Relaxed structures: RbKBrI

One point defect at a time was put into RbKBrI: Rb-on-K antisite; Br vacancy; I vacancy. The perfect cell has 32 atoms. Its lattice was held, and the atoms relaxed.

RbKBrI (P4/mmm), relaxed in PBE (Quantum ESPRESSO):
{"group": "P4/mmm", "cell": {"a": 4.995, "c": 7.186}, "sites": [["Br", "1b", 0, 0, 0.5], ["I", "1c", 0.5, 0.5, 0], ["K", "1a", 0, 0, 0], ["Rb", "1d", 0.5, 0.5, 0.5]]}

RbKBrI (P4/mmm), relaxed in PBEsol (CP2K):
{"group": "P4/mmm", "cell": {"a": 4.908, "c": 7.062}, "sites": [["Br", "1b", 0, 0, 0.5], ["I", "1c", 0.5, 0.5, 0], ["K", "1a", 0, 0, 0], ["Rb", "1d", 0.5, 0.5, 0.5]]}

A neutral Rb-on-K antisite in RbKBrI (P4/mmm), 32-atom cell, relaxed in PBE (Quantum ESPRESSO):
{"group": "I4/mmm", "cell": {"a": 14.127, "c": 14.371}, "sites": [["Br", "4d", 0, 0.5, 0.25], ["Br", "4e", 0, 0, 0.2541], ["Br", "8f", 0.25, 0.25, 0.25], ["I", "8i", 0, 0.2547, 0], ["I", "8j", 0, 0.2499, 0.5], ["K", "2b", 0, 0, 0.5], ["K", "4c", 0, 0.5, 0], ["K", "8h", 0.2495, 0.2495, 0.5], ["Rb", "2a", 0, 0, 0], ["Rb", "16n", 0, 0.2506, 0.2505]]}

A neutral Rb-on-K antisite in RbKBrI (P4/mmm), 32-atom cell, relaxed in PBEsol (CP2K):
{"group": "I4/mmm", "cell": {"a": 13.881, "c": 14.123}, "sites": [["Br", "4d", 0, 0.5, 0.25], ["Br", "4e", 0, 0, 0.2541], ["Br", "8f", 0.25, 0.25, 0.25], ["I", "8i", 0, 0.255, 0], ["I", "8j", 0, 0.2499, 0.5], ["K", "2b", 0, 0, 0.5], ["K", "4c", 0, 0.5, 0], ["K", "8h", 0.2495, 0.2495, 0.5], ["Rb", "2a", 0, 0, 0], ["Rb", "16n", 0, 0.2505, 0.2504]]}

A neutral Br vacancy in RbKBrI (P4/mmm), 32-atom cell, spin-polarized, relaxed in PBE (Quantum ESPRESSO):
{"group": "I4/mmm", "cell": {"a": 14.127, "c": 14.371}, "sites": [["Br", "2b", 0, 0, 0.5], ["Br", "4c", 0, 0.5, 0], ["Br", "8h", 0.2499, 0.2499, 0], ["I", "16n", 0, 0.2497, 0.2501], ["K", "4d", 0, 0.5, 0.25], ["K", "4e", 0, 0, 0.266], ["K", "8f", 0.25, 0.25, 0.25], ["Rb", "8i", 0, 0.2524, 0], ["Rb", "8j", 0, 0.252, 0.5]]}

A neutral Br vacancy in RbKBrI (P4/mmm), 32-atom cell, spin-polarized, relaxed in PBEsol (CP2K):
{"group": "I4/mmm", "cell": {"a": 13.881, "c": 14.123}, "sites": [["Br", "2b", 0, 0, 0.5], ["Br", "4c", 0, 0.5, 0], ["Br", "8h", 0.25, 0.25, 0.5], ["I", "16n", 0, 0.2497, 0.2501], ["K", "4d", 0, 0.5, 0.25], ["K", "4e", 0, 0, 0.266], ["K", "8f", 0.25, 0.25, 0.25], ["Rb", "8i", 0, 0.2529, 0], ["Rb", "8j", 0, 0.2515, 0.5]]}

A neutral I vacancy in RbKBrI (P4/mmm), 32-atom cell, spin-polarized, relaxed in PBE (Quantum ESPRESSO):
{"group": "I4/mmm", "cell": {"a": 14.127, "c": 14.371}, "sites": [["Br", "16n", 0, 0.2493, 0.2477], ["I", "2b", 0, 0, 0.5], ["I", "4c", 0, 0.5, 0], ["I", "8h", 0.2497, 0.2497, 0], ["K", "8i", 0, 0.2477, 0], ["K", "8j", 0, 0.2495, 0.5], ["Rb", "4d", 0, 0.5, 0.25], ["Rb", "4e", 0, 0, 0.2421], ["Rb", "8f", 0.25, 0.25, 0.25]]}

A neutral I vacancy in RbKBrI (P4/mmm), 32-atom cell, spin-polarized, relaxed in PBEsol (CP2K):
{"group": "I4/mmm", "cell": {"a": 13.881, "c": 14.123}, "sites": [["Br", "16n", 0, 0.2495, 0.2481], ["I", "2b", 0, 0, 0.5], ["I", "4c", 0, 0.5, 0], ["I", "8h", 0.2499, 0.2499, 0], ["K", "8i", 0, 0.2476, 0], ["K", "8j", 0, 0.2496, 0.5], ["Rb", "4d", 0, 0.5, 0.25], ["Rb", "4e", 0, 0, 0.2427], ["Rb", "8f", 0.25, 0.25, 0.25]]}
